Relaxed point defects in ZnWN2 (P63/mmc)

Each is one defect in a periodic cell, named by the atoms that it adds and removes. Nearby atoms may have rearranged, and its site needn't be the most stable one. Unless it was free, the lattice is the bulk crystal's, which may come from another functional.

One interstitial H atom (HN28W14Zn14), relaxed in r2SCAN with the lattice free:
57
Lattice="5.8114 5.0328 0.0001 1.4529 -7.5492 -0.0003 0.0001 -0.0004 -10.8708" pbc="T T T"
Zn 2.905 -5.059 -10.857
Zn 1.454 -2.549 -10.857
Zn 4.363 -2.543 -10.86
Zn 2.908 -0.029 -10.865
Zn 5.817 -0.028 -10.857
Zn 4.358 2.489 -10.86
Zn 5.814 5.001 -10.86
N 1.452 -5.898 -9.452
N 2.908 -3.387 -9.453
N 5.814 -3.384 -9.453
N 1.449 -0.867 -9.464
N 4.363 -0.872 -9.464
N 2.911 1.654 -9.464
N 5.817 1.651 -9.453
W 4.363 -4.22 -8.154
W 2.903 -1.71 -8.166
W 5.815 -1.709 -8.154
W 1.454 0.816 -8.165
W 4.366 0.808 -8.166
W 5.81 3.327 -8.154
W 1.455 -4.222 -8.143
N 4.331 -0.883 -6.871
N 1.456 -0.834 -6.871
N 2.937 1.632 -6.871
N 1.459 -5.885 -6.832
N 2.894 -3.387 -6.833
N 5.814 -3.384 -6.838
N 5.824 1.639 -6.833
Zn 3.105 -5.172 -5.517
Zn 1.453 -2.317 -5.515
Zn 5.618 -0.143 -5.517
Zn 4.316 -2.626 -5.425
Zn 7.218 -2.466 -5.424
Zn 2.908 -0.028 -5.41
Zn 4.453 2.489 -5.424
H 1.455 -4.223 -4.917
N 4.345 -4.23 -4.014
N 2.902 -1.715 -4.014
N 5.815 -1.688 -4.013
N 1.449 0.821 -4.014
N 4.373 0.811 -4.014
N 5.828 3.318 -4.014
N 1.455 -4.222 -3.888
W 1.455 -5.917 -2.682
W 2.923 -3.375 -2.683
W 5.813 -3.383 -2.715
W 1.456 -0.867 -2.706
W 4.36 -0.866 -2.706
W 2.907 1.649 -2.706
W 5.799 1.658 -2.682
N 1.455 -4.222 -1.383
N 4.372 -4.222 -1.402
N 2.91 -1.699 -1.4
N 5.807 -1.716 -1.402
N 1.46 0.805 -1.4
N 4.354 0.809 -1.4
N 5.807 3.337 -1.402
